Relaxed crystal structures

La2Mn2Br (P63/mmc), relaxed in r2SCAN:
{"group": "P6_3/mmc", "cell": {"a": 4.234, "c": 17.619}, "sites": [["La", "4e", 0, 0, 0.12], ["Mn", "4f", "1/3", "2/3", 0.5067], ["Br", "2c", "1/3", "2/3", 0.25]]}

LaMnO3 (R-3c), relaxed in r2SCAN:
{"group": "R-3c", "cell": {"a": 5.567, "c": 13.377}, "sites": [["La", "6a", 0, 0, 0.25], ["Mn", "6b", 0, 0, 0], ["O", "18e", 0.4369, 0, 0.25]]}

LaMnO3 (R-3c), relaxed in PBE:
{"group": "R-3c", "cell": {"a": 5.605, "c": 13.436}, "sites": [["La", "6a", 0, 0, 0.25], ["Mn", "6b", 0, 0, 0], ["O", "18e", 0.4326, 0, 0.25]]}

La2Mn2O5N (C2), relaxed in r2SCAN:
{"group": "C2", "cell": {"a": 9.389, "b": 5.511, "c": 5.479, "beta": 125.16}, "sites": [["La", "2a", 0, 0, 0], ["La", "2b", 0, 0.494, 0.5], ["Mn", "4c", 0.2594, -0.0017, 0.7595], ["N", "2a", 0, 0.466, 0], ["O", "2b", 0, 0.0349, 0.5], ["O", "4c", 0.2341, 0.7837, 0.4497], ["O", "4c", 0.2659, 0.2145, 0.051]]}

SrLaMn2O6 (R32), relaxed in r2SCAN:
{"group": "R32", "cell": {"a": 5.461, "c": 13.276}, "sites": [["La", "3a", 0, 0, 0], ["Sr", "3b", 0, 0, 0.5], ["Mn", "6c", 0, 0, 0.2499], ["O", "9d", 0.4596, 0, 0], ["O", "9e", 0.5305, 0, 0.5]]}

LaMnO3 (Pm-3m), relaxed in r2SCAN:
{"group": "Pm-3m", "cell": {"a": 3.898}, "sites": [["La", "1a", 0, 0, 0], ["Mn", "1b", 0.5, 0.5, 0.5], ["O", "3c", 0, 0.5, 0.5]]}

LaMnO3 (Im-3), relaxed in r2SCAN:
{"group": "Im-3", "cell": {"a": 7.819}, "sites": [["La", "2a", 0, 0, 0], ["La", "6b", 0, 0.5, 0.5], ["Mn", "8c", 0.25, 0.25, 0.25], ["O", "24g", 0, 0.2237, 0.2728]]}

LaMnO3 (Imma), relaxed in r2SCAN:
{"group": "Imma", "cell": {"a": 5.501, "b": 7.817, "c": 5.571}, "sites": [["La", "4e", 0, 0.25, 0.9936], ["Mn", "4b", 0, 0, 0.5], ["O", "4e", 0, 0.25, 0.4248], ["O", "8g", 0.25, 0.9591, 0.25]]}
